Relaxed structures: Pmmn Cu3Sn(021) on Pnma Ni2Si(101)

2 cells of Cu3Sn(021) on 3 of Ni2Si(101), with [100] along [10-1]; the film is strained by +1.1% and −0.2% in the plane and −0.5% along its normal. The learned potential PET-MAD placed the film on the substrate, for up to three pairs of terminations. DFT then relaxed up to 6 Å on each side of the interface, with the rest of the substrate held and the rest of the film rigid, and the same atoms of each slab alone.

The interface (60 Cu, 72 Ni, 36 Si and 20 Sn atoms), relaxed in r2SCAN+rVV10:
188
Lattice="0 8.5488 0 -11.094 0 0 0 0 35.84" pbc="T T F"
Ni -10.168 1.71 6.744
Ni -6.47 1.71 6.744
Ni -2.772 1.71 6.744
Si -8.32 5.544 6.958
Si -4.622 5.544 6.958
Si -0.924 5.544 6.958
Ni -8.318 0.118 7.067
Ni -4.62 0.118 7.067
Ni -0.922 0.118 7.067
Ni -10.169 6.783 7.124
Ni -6.471 6.783 7.124
Ni -2.773 6.783 7.124
Ni -10.169 4.254 7.369
Ni -6.471 4.254 7.369
Ni -2.773 4.254 7.369
Si -8.318 2.715 7.456
Si -4.62 2.715 7.456
Si -0.922 2.715 7.456
Si -10.168 0.128 8.39
Si -6.47 0.128 8.39
Si -2.772 0.128 8.39
Ni -8.32 6.991 8.849
Ni -4.622 6.991 8.849
Ni -0.924 6.991 8.849
Ni -10.169 2.457 9.097
Ni -6.471 2.457 9.097
Ni -2.773 2.457 9.097
Ni -8.32 4.326 9.147
Ni -4.622 4.326 9.147
Ni -0.924 4.326 9.147
Si -10.168 5.678 9.294
Si -6.47 5.678 9.294
Si -2.772 5.678 9.294
Ni -8.32 0.793 9.638
Ni -4.622 0.793 9.638
Ni -0.924 0.793 9.638
Ni -10.17 7.662 10.499
Ni -6.472 7.662 10.499
Ni -2.774 7.662 10.499
Si -8.32 2.738 10.8
Si -4.622 2.738 10.8
Si -0.924 2.738 10.8
Ni -10.169 4.089 10.989
Ni -6.471 4.089 10.989
Ni -2.773 4.089 10.989
Ni -8.322 5.996 11.073
Ni -4.624 5.996 11.073
Ni -0.926 5.996 11.073
Ni -10.17 1.487 11.41
Ni -6.472 1.487 11.41
Ni -2.774 1.487 11.41
Si -8.32 8.341 11.676
Si -4.622 8.341 11.676
Si -0.924 8.341 11.676
Si -10.168 5.868 12.438
Si -6.475 5.867 12.446
Si -2.776 5.87 12.437
Ni -8.323 4.121 12.728
Ni -4.618 4.122 12.725
Ni -0.924 4.124 12.721
Ni -10.169 8.157 13.076
Ni -6.475 8.156 13.053
Ni -2.773 8.159 13.065
Ni -8.325 1.539 13.156
Ni -4.624 1.549 13.151
Ni -0.921 1.556 13.155
Si -6.474 2.882 13.346
Si -10.174 2.891 13.371
Si -2.77 2.892 13.372
Ni -4.623 6.507 13.647
Ni -0.924 6.512 13.638
Ni -8.326 6.497 13.659
Ni -6.466 4.846 14.485
Ni -10.188 4.885 14.49
Ni -2.758 4.887 14.486
Si -8.332 8.471 14.811
Si -4.641 8.494 14.794
Si -0.922 8.489 14.777
Ni -10.149 1.3 15.012
Ni -6.505 1.287 14.99
Ni -2.787 1.276 15.002
Ni -8.355 3.21 15.076
Ni -4.596 3.226 15.066
Ni -0.92 3.253 15.081
Ni -6.472 7.219 15.341
Ni -10.186 7.257 15.43
Ni -2.791 7.253 15.399
Si -8.349 5.439 15.733
Si -4.575 5.503 15.732
Si -0.94 5.55 15.735
Si -6.494 3.056 16.476
Si -2.773 2.945 16.565
Si -10.155 2.974 16.62
Ni -4.746 1.347 16.719
Ni -0.875 1.35 16.665
Ni -8.334 1.309 16.761
Ni -6.436 5.364 16.964
Ni -10.23 5.394 17.079
Ni -2.745 5.444 17.109
Ni -8.312 7.214 17.109
Ni -4.64 7.349 17.129
Ni -0.965 7.472 17.13
Si -2.838 0.202 17.245
Si -6.532 8.531 17.254
Si -10.1 0.006 17.463
Ni -4.579 3.821 17.512
Ni -0.95 3.805 17.554
Ni -8.334 3.859 17.585
Cu -6.708 1.987 18.657
Cu -3.904 1.804 18.989
Cu -9.368 1.937 18.958
Sn -1.02 5.953 19.098
Cu -4.067 6.053 19.104
Cu -6.777 6.234 19.082
Sn -1.064 1.855 19.152
Cu -9.262 6.139 19.165
Cu -8.102 8.404 19.306
Cu -2.732 3.984 19.504
Cu -10.459 4.02 19.635
Cu -2.568 8.162 19.613
Sn -5.41 3.968 19.834
Cu -10.621 8.238 19.794
Sn -5.29 8.28 19.773
Cu -8.029 3.987 19.955
Cu -2.703 1.847 21.196
Cu -2.67 6.086 21.211
Sn -7.957 1.72 21.312
Cu -10.671 1.843 21.332
Cu -5.218 1.814 21.443
Cu -10.707 6.099 21.381
Cu -5.246 6.11 21.466
Sn -7.97 6.192 21.466
Sn -1.107 3.959 21.99
Sn -1.129 8.232 22.036
Cu -9.462 3.95 22.091
Cu -3.883 3.97 22.06
Cu -9.532 8.241 22.145
Cu -3.844 8.229 22.077
Cu -6.532 3.937 22.21
Cu -6.414 8.242 22.254
Cu -9.501 1.825 23.611
Cu -6.559 1.82 23.727
Sn -3.795 1.83 23.729
Cu -0.991 1.829 23.688
Cu -9.531 6.091 23.654
Sn -3.795 6.091 23.735
Cu -1.009 6.084 23.703
Cu -6.54 6.091 23.763
Cu -10.79 3.956 24.438
Sn -8.014 3.962 24.447
Cu -10.79 8.231 24.438
Sn -8.014 8.236 24.447
Cu -5.267 3.958 24.459
Cu -2.283 3.958 24.492
Cu -5.267 8.232 24.459
Cu -2.283 8.233 24.492
Cu -5.383 1.819 26.023
Cu -2.331 1.82 26.018
Cu -5.383 6.093 26.023
Cu -2.331 6.094 26.018
Sn -10.71 1.819 26.07
Cu -7.907 1.821 26.134
Sn -10.71 6.093 26.07
Cu -7.907 6.095 26.134
Cu -6.609 3.956 26.741
Sn -3.817 3.957 26.687
Cu -1.031 3.956 26.724
Cu -6.609 8.23 26.741
Sn -3.817 8.231 26.687
Cu -1.031 8.23 26.724
Cu -9.3 3.956 26.795
Cu -9.3 8.23 26.795
Cu -1.154 1.819 28.342
Cu -1.154 6.093 28.342
Cu -9.292 1.82 28.368
Cu -3.731 1.819 28.378
Cu -9.292 6.094 28.368
Cu -3.731 6.093 28.378
Sn -6.544 1.82 28.668
Sn -6.544 6.095 28.668
Cu -8.019 3.958 28.868
Cu -2.401 3.955 28.879
Cu -8.019 8.232 28.868
Cu -2.401 8.229 28.879
Cu -5.061 3.957 28.957
Cu -5.061 8.231 28.957
Sn -10.777 3.959 29.207
Sn -10.777 8.233 29.207

The strained slab of Pmmn Cu3Sn(021) alone (60 Cu and 20 Sn atoms), relaxed in r2SCAN+rVV10:
80
Lattice="0 8.5488 0 -11.094 0 0 0 0 24" pbc="T T F"
Sn -1.061 1.82 6.858
Sn -1.061 6.094 6.859
Cu -6.823 1.82 7.085
Cu -6.822 6.095 7.085
Cu -9.434 1.82 7.199
Cu -3.848 1.82 7.184
Cu -9.434 6.094 7.199
Cu -3.848 6.095 7.182
Sn -5.325 3.957 7.377
Sn -5.325 8.232 7.378
Cu -10.696 3.957 7.728
Cu -8.117 3.958 7.685
Cu -2.57 3.958 7.66
Cu -10.696 8.232 7.728
Cu -8.117 8.232 7.685
Cu -2.57 8.232 7.66
Cu -2.56 1.821 9.233
Cu -2.562 6.096 9.232
Cu -10.819 1.821 9.346
Cu -5.25 1.821 9.311
Cu -10.817 6.096 9.346
Cu -5.25 6.095 9.31
Sn -8.009 1.821 9.383
Sn -8.008 6.096 9.383
Cu -3.96 3.958 9.904
Cu -3.96 8.233 9.906
Cu -9.504 3.959 10.013
Cu -6.472 3.959 10.026
Sn -1.147 3.959 9.972
Cu -9.504 8.233 10.013
Cu -6.472 8.233 10.026
Sn -1.147 8.232 9.972
Cu -9.575 1.823 11.562
Sn -3.852 1.823 11.63
Cu -9.575 6.098 11.562
Sn -3.852 6.096 11.63
Cu -6.569 1.825 11.672
Cu -1.065 1.822 11.687
Cu -6.569 6.099 11.672
Cu -1.065 6.096 11.687
Cu -10.831 3.958 12.347
Cu -10.831 8.233 12.347
Sn -8.055 3.964 12.356
Cu -5.309 3.96 12.368
Cu -2.325 3.96 12.402
Sn -8.055 8.238 12.356
Cu -5.309 8.234 12.368
Cu -2.325 8.235 12.402
Cu -5.424 1.821 13.933
Cu -2.373 1.822 13.928
Cu -5.424 6.095 13.933
Cu -2.373 6.096 13.928
Sn -10.751 1.821 13.98
Cu -7.948 1.823 14.044
Sn -10.751 6.096 13.98
Cu -7.948 6.097 14.044
Sn -3.858 3.959 14.596
Cu -1.073 3.958 14.634
Sn -3.858 8.233 14.596
Cu -1.073 8.232 14.634
Cu -9.341 3.958 14.705
Cu -6.651 3.958 14.651
Cu -9.341 8.232 14.705
Cu -6.651 8.232 14.651
Cu -9.334 1.822 16.278
Cu -3.772 1.821 16.288
Cu -1.196 1.821 16.252
Cu -9.334 6.096 16.278
Cu -3.772 6.095 16.288
Cu -1.196 6.095 16.252
Sn -6.585 1.822 16.578
Sn -6.585 6.096 16.578
Cu -8.06 3.96 16.777
Cu -2.442 3.957 16.789
Cu -8.06 8.234 16.777
Cu -2.442 8.231 16.789
Cu -5.102 3.959 16.866
Cu -5.102 8.233 16.866
Sn -10.819 3.961 17.117
Sn -10.819 8.235 17.117

The interface (60 Cu, 72 Ni, 36 Si and 20 Sn atoms), relaxed in r2SCAN+rVV10:
188
Lattice="0 8.5488 0 -11.094 0 0 0 0 35.84" pbc="T T F"
Si -10.168 2.954 6.625
Si -6.47 2.954 6.625
Si -2.772 2.954 6.625
Ni -8.319 1.335 6.907
Ni -4.62 1.335 6.907
Ni -0.923 1.335 6.907
Ni -10.169 5.243 7.223
Ni -6.471 5.243 7.223
Ni -2.773 5.243 7.223
Ni -8.316 7.258 7.193
Ni -4.618 7.258 7.193
Ni -0.92 7.258 7.193
Si -10.165 8.526 7.249
Si -6.467 8.526 7.249
Si -2.769 8.526 7.249
Ni -8.32 3.58 7.761
Ni -4.622 3.58 7.761
Ni -0.924 3.58 7.761
Ni -10.17 1.874 8.659
Ni -6.472 1.874 8.659
Ni -2.774 1.874 8.659
Si -8.319 5.613 8.708
Si -4.621 5.613 8.708
Si -0.923 5.613 8.708
Ni -10.168 6.948 9.021
Ni -6.471 6.948 9.021
Ni -2.772 6.948 9.021
Ni -8.321 0.247 9.133
Ni -4.623 0.247 9.133
Ni -0.925 0.247 9.133
Ni -10.168 4.3 9.508
Ni -6.47 4.3 9.508
Ni -2.772 4.3 9.508
Si -8.32 2.557 9.816
Si -4.622 2.557 9.816
Si -0.924 2.557 9.816
Si -10.169 0.142 10.498
Si -6.471 0.142 10.498
Si -2.773 0.142 10.498
Ni -8.321 6.946 10.78
Ni -4.623 6.946 10.78
Ni -0.925 6.946 10.78
Ni -10.171 2.444 11.182
Ni -6.473 2.444 11.182
Ni -2.775 2.444 11.182
Ni -8.32 4.376 11.218
Ni -4.622 4.376 11.218
Ni -0.924 4.376 11.218
Si -10.169 5.721 11.389
Si -6.471 5.721 11.389
Si -2.773 5.721 11.389
Ni -8.32 0.786 11.684
Ni -4.622 0.786 11.684
Ni -0.924 0.786 11.684
Ni -10.172 7.721 12.568
Ni -6.48 7.713 12.581
Ni -2.776 7.712 12.588
Si -4.627 2.772 12.847
Si -8.326 2.769 12.86
Si -0.925 2.766 12.861
Ni -10.171 4.139 13.036
Ni -2.768 4.142 13.048
Ni -6.485 4.139 13.05
Ni -8.346 6.063 13.13
Ni -4.641 6.059 13.106
Ni -0.896 6.061 13.118
Ni -10.164 1.583 13.567
Ni -6.474 1.575 13.553
Ni -2.788 1.578 13.559
Si -8.323 8.385 13.774
Si -4.632 8.383 13.777
Si -0.932 8.383 13.774
Si -2.783 5.95 14.416
Si -10.172 5.815 14.543
Si -6.479 5.909 14.465
Ni -8.347 4.097 14.802
Ni -4.629 4.098 14.763
Ni -0.904 4.094 14.795
Ni -10.175 8.163 15.14
Ni -6.487 8.208 15.184
Ni -2.78 8.229 15.204
Ni -4.632 1.533 15.312
Ni -8.334 1.561 15.3
Ni -0.918 1.587 15.271
Si -6.473 2.843 15.6
Si -2.782 2.807 15.647
Ni -8.324 6.528 15.645
Ni -0.938 6.517 15.621
Ni -4.629 6.596 15.614
Si -10.178 2.853 15.713
Ni -2.787 4.9 16.387
Ni -6.455 4.892 16.49
Ni -10.201 4.879 16.627
Si -0.964 8.474 16.724
Si -8.327 8.464 16.816
Si -4.576 8.503 16.937
Ni -10.199 1.177 17.236
Ni -6.478 1.246 17.225
Ni -8.303 3.199 17.231
Ni -4.589 3.219 17.193
Ni -0.992 3.196 17.245
Ni -2.752 1.276 17.354
Ni -6.477 7.138 17.503
Ni -2.737 7.138 17.519
Ni -10.233 7.184 17.464
Si -4.572 5.564 17.61
Si -1.032 5.544 17.675
Si -8.312 5.58 17.679
Cu -2.964 4.238 18.843
Sn -6.319 3.826 18.987
Cu -0.853 8.463 19.002
Cu -8.858 8.471 19.133
Cu -8.995 4.203 19.438
Cu -3.403 8.531 19.373
Sn -6.091 0.1 19.457
Cu -0.504 4.238 19.468
Sn -10.396 2.025 19.636
Cu -1.938 2.11 19.677
Cu -4.356 2.235 19.653
Cu -7.492 6.314 19.833
Cu -4.65 6.33 19.821
Sn -10.285 6.44 19.94
Cu -2.061 6.369 19.869
Cu -7.832 2.016 19.964
Cu -4.783 4.227 21.312
Cu -7.57 4.229 21.448
Cu -7.793 8.482 21.437
Sn -1.902 0.003 21.515
Sn -2.081 4.222 21.491
Cu -10.31 0.016 21.564
Cu -10.266 4.247 21.6
Cu -4.643 8.512 21.598
Cu -8.996 2.119 22.204
Sn -6.155 2.099 22.173
Cu -3.471 2.108 22.154
Cu -0.471 2.155 22.243
Cu -8.939 6.378 22.247
Sn -6.143 6.378 22.183
Cu -3.441 6.38 22.179
Cu -0.503 6.377 22.289
Cu -3.562 4.244 23.697
Cu -6.121 4.248 23.839
Cu -0.562 4.255 23.827
Cu -6.087 8.528 23.831
Cu -3.464 8.54 23.78
Sn -8.903 4.247 23.87
Sn -8.894 8.537 23.878
Cu -0.548 8.539 23.857
Cu -4.79 2.117 24.544
Cu -4.79 6.391 24.544
Cu -10.361 2.118 24.565
Cu -7.377 2.119 24.599
Sn -2.014 2.122 24.553
Cu -10.361 6.393 24.565
Cu -7.377 6.393 24.599
Sn -2.014 6.396 24.553
Cu -10.476 4.254 26.13
Cu -7.425 4.254 26.125
Cu -10.476 8.528 26.13
Cu -7.425 8.529 26.125
Sn -4.71 4.254 26.177
Cu -1.907 4.255 26.241
Sn -4.71 8.528 26.177
Cu -1.907 8.53 26.241
Sn -8.911 2.117 26.793
Cu -6.125 2.116 26.831
Cu -0.609 2.116 26.848
Sn -8.911 6.391 26.793
Cu -6.125 6.391 26.831
Cu -0.609 6.391 26.848
Cu -3.299 2.116 26.902
Cu -3.299 6.39 26.902
Cu -6.248 4.253 28.449
Cu -6.248 8.528 28.449
Cu -8.825 4.254 28.485
Cu -3.292 4.254 28.475
Cu -8.825 8.528 28.485
Cu -3.292 8.529 28.475
Sn -0.544 4.255 28.775
Sn -0.544 8.529 28.775
Cu -7.495 2.115 28.986
Cu -2.019 2.118 28.974
Cu -7.495 6.389 28.986
Cu -2.019 6.392 28.974
Cu -10.155 2.117 29.063
Cu -10.155 6.391 29.063
Sn -4.777 2.119 29.314
Sn -4.777 6.394 29.314

The interface (60 Cu, 72 Ni, 36 Si and 20 Sn atoms), relaxed in r2SCAN+rVV10:
188
Lattice="0 8.5488 0 -11.094 0 0 0 0 36" pbc="T T F"
Ni -8.321 3.513 6.518
Ni -4.623 3.513 6.518
Ni -0.925 3.513 6.518
Ni -10.167 1.841 7.189
Ni -6.47 1.841 7.189
Ni -2.772 1.841 7.189
Si -8.32 5.562 7.478
Si -4.622 5.562 7.478
Si -0.924 5.562 7.478
Ni -8.319 0.141 7.587
Ni -4.621 0.141 7.587
Ni -0.923 0.141 7.587
Ni -10.169 6.814 7.692
Ni -6.471 6.814 7.692
Ni -2.773 6.814 7.692
Ni -10.169 4.253 7.954
Ni -6.471 4.253 7.954
Ni -2.773 4.253 7.954
Si -8.318 2.387 8.355
Si -4.62 2.387 8.355
Si -0.922 2.387 8.355
Si -10.168 0.18 8.909
Si -6.47 0.18 8.909
Si -2.772 0.18 8.909
Ni -8.321 6.994 9.385
Ni -4.623 6.994 9.385
Ni -0.925 6.994 9.385
Ni -10.169 2.462 9.731
Ni -6.471 2.462 9.731
Ni -2.773 2.462 9.731
Ni -8.32 4.328 9.708
Ni -4.622 4.328 9.708
Ni -0.924 4.328 9.708
Si -10.168 5.694 9.868
Si -6.47 5.694 9.868
Si -2.772 5.694 9.868
Ni -8.319 0.793 10.217
Ni -4.622 0.793 10.217
Ni -0.923 0.793 10.217
Ni -10.17 7.696 11.048
Ni -6.472 7.696 11.048
Ni -2.774 7.696 11.048
Si -8.32 2.76 11.407
Si -4.622 2.76 11.407
Si -0.924 2.76 11.407
Ni -10.169 4.123 11.571
Ni -6.471 4.123 11.571
Ni -2.773 4.123 11.571
Ni -8.322 6.021 11.647
Ni -4.624 6.021 11.647
Ni -0.926 6.021 11.647
Ni -10.169 1.52 11.995
Ni -6.471 1.52 11.995
Ni -2.773 1.52 11.995
Si -8.32 8.341 12.272
Si -4.622 8.341 12.272
Si -0.924 8.341 12.272
Si -10.177 5.893 13.03
Si -6.472 5.922 12.993
Si -2.775 5.896 13.022
Ni -8.321 4.167 13.307
Ni -4.62 4.164 13.317
Ni -0.932 4.16 13.313
Ni -10.175 8.186 13.622
Ni -8.319 1.581 13.736
Ni -0.933 1.565 13.745
Ni -6.469 8.209 13.66
Ni -2.776 8.194 13.656
Ni -4.62 1.597 13.755
Si -10.172 2.916 13.916
Si -6.47 2.93 13.957
Si -2.781 2.922 13.961
Ni -0.937 6.54 14.22
Ni -8.32 6.559 14.192
Ni -4.625 6.564 14.194
Ni -6.462 4.946 15.037
Ni -10.169 4.865 15.081
Ni -2.815 4.906 15.089
Si -8.331 8.515 15.373
Si -4.633 8.519 15.372
Si -0.941 8.5 15.399
Ni -10.196 1.299 15.543
Ni -6.485 1.318 15.596
Ni -2.764 1.314 15.597
Ni -8.262 3.3 15.652
Ni -0.963 3.268 15.659
Ni -4.688 3.357 15.74
Ni -10.174 7.231 15.904
Ni -6.489 7.276 16.025
Ni -2.804 7.268 16.013
Si -0.957 5.516 16.289
Si -8.28 5.577 16.259
Si -4.665 5.665 16.3
Si -10.138 3.094 16.995
Si -2.811 3.048 17.144
Si -6.542 2.963 17.243
Ni -8.448 1.443 17.271
Ni -0.904 1.441 17.322
Ni -4.585 1.457 17.258
Ni -6.48 5.222 17.633
Ni -10.107 5.308 17.552
Ni -2.859 5.306 17.635
Ni -0.897 7.331 17.608
Ni -8.39 7.41 17.646
Ni -4.662 7.576 17.72
Si -10.234 0.095 17.81
Si -6.566 0.265 17.847
Si -2.689 0.101 17.944
Cu -0.909 3.942 18.349
Cu -10.3 2.094 19.192
Cu -2.15 2.034 19.373
Cu -7.508 2.173 19.397
Cu -10.325 6.722 19.429
Sn -4.755 2.396 19.583
Sn -4.657 5.941 19.561
Cu -7.474 6.413 19.624
Cu -1.887 6.41 19.591
Cu -0.788 0.084 19.885
Sn -9.168 4.377 19.889
Cu -6.515 4.261 20.146
Cu -6.011 8.469 20.133
Sn -8.744 0.058 20.221
Cu -2.755 4.24 20.195
Cu -3.375 8.44 20.198
Sn -0.529 2.265 21.564
Cu -6.358 2.13 21.652
Cu -8.915 2.256 21.685
Cu -3.213 2.165 21.763
Cu -8.883 6.418 21.826
Cu -6.231 6.417 21.75
Cu -3.24 6.396 21.826
Sn -0.49 6.417 21.759
Cu -1.938 0.045 22.409
Sn -4.742 4.26 22.431
Sn -4.714 0.027 22.48
Cu -7.565 4.311 22.458
Cu -7.524 0.012 22.556
Cu -10.163 0.065 22.57
Cu -10.121 4.306 22.558
Cu -1.981 4.296 22.57
Cu -1.999 2.15 23.997
Cu -2.029 6.461 24.04
Cu -10.219 2.174 24.059
Sn -7.476 2.183 24.106
Cu -4.626 2.167 24.101
Cu -10.204 6.446 24.123
Cu -4.646 6.423 24.101
Sn -7.462 6.425 24.151
Cu -8.911 0.03 24.84
Cu -3.339 0.029 24.819
Sn -0.563 0.034 24.828
Cu -8.911 4.305 24.84
Cu -3.339 4.303 24.819
Sn -0.563 4.308 24.828
Cu -5.926 0.031 24.873
Cu -5.926 4.305 24.873
Cu -9.026 2.166 26.404
Cu -5.975 2.166 26.4
Cu -9.026 6.44 26.404
Cu -5.975 6.441 26.4
Sn -3.259 2.166 26.451
Cu -0.456 2.167 26.515
Sn -3.259 6.44 26.451
Cu -0.456 6.442 26.515
Cu -10.252 0.028 27.123
Sn -7.46 0.029 27.068
Cu -4.675 0.029 27.106
Cu -10.252 4.303 27.123
Sn -7.46 4.303 27.068
Cu -4.675 4.303 27.106
Cu -1.849 0.028 27.177
Cu -1.849 4.302 27.177
Cu -4.798 2.166 28.724
Cu -1.841 2.166 28.749
Cu -4.798 6.44 28.724
Cu -1.841 6.441 28.749
Cu -7.374 2.166 28.759
Cu -7.374 6.44 28.759
Sn -10.187 2.167 29.049
Sn -10.187 6.441 29.049
Cu -0.568 0.03 29.249
Cu -0.568 4.304 29.249
Cu -8.704 0.029 29.338
Cu -6.044 0.027 29.261
Cu -8.704 4.303 29.338
Cu -6.044 4.301 29.261
Sn -3.326 0.031 29.588
Sn -3.326 4.306 29.588
